Relaxed crystal structures

LiAlSiO4 (Pnma), relaxed in r2SCAN:
{"group": "Pnma", "cell": {"a": 9.758, "b": 5.568, "c": 4.65}, "sites": [["Li", "4a", 0, 0, 0], ["Al", "4c", 0.2295, 0.25, 0.4922], ["Si", "4c", 0.4057, 0.25, 0.944], ["O", "4c", 0.0614, 0.25, 0.6762], ["O", "4c", 0.3946, 0.25, 0.288], ["O", "8d", 0.1758, 0.5289, 0.2791]]}

LiCrSiO4 (Pnma), relaxed in HSE06:
{"group": "Pnma", "cell": {"a": 10.023, "b": 5.673, "c": 4.701}, "sites": [["Li", "4a", 0, 0, 0], ["Cr", "4c", 0.2318, 0.25, 0.4987], ["Si", "4c", 0.4078, 0.25, 0.9402], ["O", "4c", 0.0573, 0.25, 0.6874], ["O", "4c", 0.3993, 0.25, 0.2803], ["O", "8d", 0.1721, 0.5314, 0.278]]}

LiVSiO4 (Pnma), relaxed in HSE06:
{"group": "Pnma", "cell": {"a": 10.274, "b": 5.705, "c": 4.72}, "sites": [["Li", "4a", 0, 0, 0], ["V", "4c", 0.2265, 0.25, 0.5002], ["Si", "4c", 0.4066, 0.25, 0.9476], ["O", "4c", 0.0505, 0.25, 0.6876], ["O", "4c", 0.4002, 0.25, 0.2857], ["O", "8d", 0.1755, 0.5341, 0.2922]]}

LiTiSiO4 (Pnma), relaxed in HSE06:
{"group": "Pnma", "cell": {"a": 10.328, "b": 5.857, "c": 4.727}, "sites": [["Li", "4a", 0, 0, 0], ["Ti", "4c", 0.224, 0.25, 0.4924], ["Si", "4c", 0.4066, 0.25, 0.9425], ["O", "4c", 0.0506, 0.25, 0.6914], ["O", "4c", 0.401, 0.25, 0.2812], ["O", "8d", 0.1727, 0.5365, 0.2917]]}

LiFeSiO4 (Pnma), relaxed in HSE06:
{"group": "Pnma", "cell": {"a": 10.077, "b": 5.795, "c": 4.746}, "sites": [["Li", "4a", 0, 0, 0], ["Fe", "4c", 0.2267, 0.25, 0.4962], ["Si", "4c", 0.4061, 0.25, 0.9419], ["O", "4c", 0.055, 0.25, 0.6867], ["O", "4c", 0.3985, 0.25, 0.2794], ["O", "8d", 0.1728, 0.5347, 0.2865]]}

LiTiSiO4 (Cmcm), relaxed in HSE06:
{"group": "Cmcm", "cell": {"a": 5.539, "b": 8.26, "c": 6.109}, "sites": [["Li", "4c", 0, 0.3352, 0.25], ["Ti", "4a", 0, 0, 0], ["Si", "4c", 0, 0.6517, 0.25], ["O", "8f", 0, 0.236, 0.5343], ["O", "8g", 0.2361, 0.5291, 0.25]]}

LiTiSiO4 (P4122), relaxed in HSE06:
{"group": "P4_122", "cell": {"a": 5.721, "c": 8.072}, "sites": [["Li", "4a", 0, 0.21, 0], ["Ti", "4b", 0.5, 0.231, 0], ["Si", "4c", 0.255, 0.255, 0.375], ["O", "8d", 0.0178, 0.2597, 0.2624], ["O", "8d", 0.262, 0.4892, 0.4975]]}

LiTiSiO4 (C2221), no spin, relaxed in HSE06:
{"group": "C222_1", "cell": {"a": 7.989, "b": 8.068, "c": 8.083}, "sites": [["Li", "8c", 0.1195, 0.0993, 0.6237], ["Ti", "8c", 0.3836, 0.862, 0.6378], ["Si", "4a", 0.2394, 0, 0], ["Si", "4b", 0, 0.2579, 0.25], ["O", "8c", 0.1249, 0.1224, 0.8869], ["O", "8c", 0.1273, 0.1444, 0.36], ["O", "8c", 0.3638, 0.8891, 0.8806], ["O", "8c", 0.3875, 0.8821, 0.3745]]}
